Relaxed structures: In0.375Ga0.625As0.875Sb0.125/Al0.75Ga0.25As0.4375Sb0.5625 on InP(001)

Each layer is strained to the substrate's lattice, and an alloy is one quasirandom cell.

A superlattice of the two layers (Al18As33Ga21In9Sb15), relaxed in r2SCAN:
96
Lattice="8.3226 0 0 0 8.3226 0 0 0 35.5183" pbc="T T T"
In 0.012 4.242 0.757
Ga 4.156 4.166 0.782
In 0.04 8.245 0.805
In 4.122 0.012 0.864
As 6.147 4.173 2.234
As 2.183 4.172 2.284
As 6.257 8.321 2.362
As 2.067 8.32 2.465
Ga 6.206 6.213 3.647
Ga 2.104 2.132 3.749
Ga 6.23 2.12 3.662
Ga 2.125 6.199 3.732
As 8.289 6.139 4.982
As 4.211 2.086 5.129
As 8.286 2.194 5.051
As 4.206 6.236 5.098
Ga 4.253 4.187 6.493
Ga 8.221 4.203 6.478
Ga 4.253 8.294 6.498
In 8.242 8.296 6.495
As 6.238 4.248 7.946
Sb 2.072 4.229 7.954
As 6.139 8.23 8.06
Sb 2.187 8.25 8.084
In 6.199 2.117 9.5
Ga 6.202 6.198 9.487
In 2.116 2.127 9.719
Ga 2.113 6.19 9.663
As 8.279 6.229 10.902
As 4.201 6.12 11.028
As 8.257 2.081 11.102
As 4.225 2.202 11.226
Ga 4.193 4.21 12.63
In 8.295 4.208 12.592
In 4.198 8.275 12.57
In 8.281 8.265 12.574
As 2.168 4.189 14.068
As 6.157 4.193 14.131
As 2.082 8.306 14.1
As 6.235 8.304 14.201
Ga 2.107 2.078 15.438
Ga 6.217 2.102 15.507
Ga 6.223 6.233 15.54
Ga 2.099 6.254 15.467
As 0.026 2.085 16.832
As 4.135 2.072 16.901
As 0.025 6.242 16.853
As 4.133 6.259 16.89
Al 0.014 0.001 18.223
Al 0.089 4.163 18.186
Al 4.062 4.185 18.225
Al 4.148 8.305 18.281
As 2.06 8.31 19.635
As 6.264 8.3 19.621
As 2.061 4.184 19.655
Sb 6.252 4.178 19.698
Al 2.079 2.081 20.98
Al 6.236 1.94 21.097
Ga 2.013 6.254 21.077
Ga 6.331 6.36 21.176
Sb 0.034 2.052 22.614
As 0.043 6.291 22.593
Sb 4.138 6.287 22.649
Sb 4.12 2.031 22.652
Ga 0.004 4.269 24.024
Al 0.106 8.225 24.142
Al 4.167 4.16 24.191
Al 4.026 8.318 24.322
Sb 2.016 4.176 25.703
Sb 6.317 4.177 25.712
As 1.998 8.304 25.717
Sb 6.292 8.306 25.71
Al 1.953 1.964 27.191
Al 1.964 6.354 27.207
Al 6.388 2.073 27.312
Ga 6.356 6.247 27.313
Sb 4.132 2.043 28.726
Sb 4.133 6.278 28.711
As 0.052 2.035 28.768
As 0.042 6.283 28.751
Al 0.111 4.169 30.072
Al 0.013 8.309 30.217
Al 4.026 4.181 30.258
Al 4.169 8.298 30.374
Sb 6.286 4.174 31.619
As 2.01 4.188 31.65
As 2.051 8.299 31.672
As 6.288 8.287 31.677
Al 2.07 2.089 32.99
Al 6.248 1.98 33.088
Ga 1.989 6.24 33.109
Ga 6.345 6.301 33.179
Sb 0.03 2.06 34.603
Sb 4.131 2.143 34.634
Sb 4.145 6.195 34.645
As 0.026 6.264 34.601
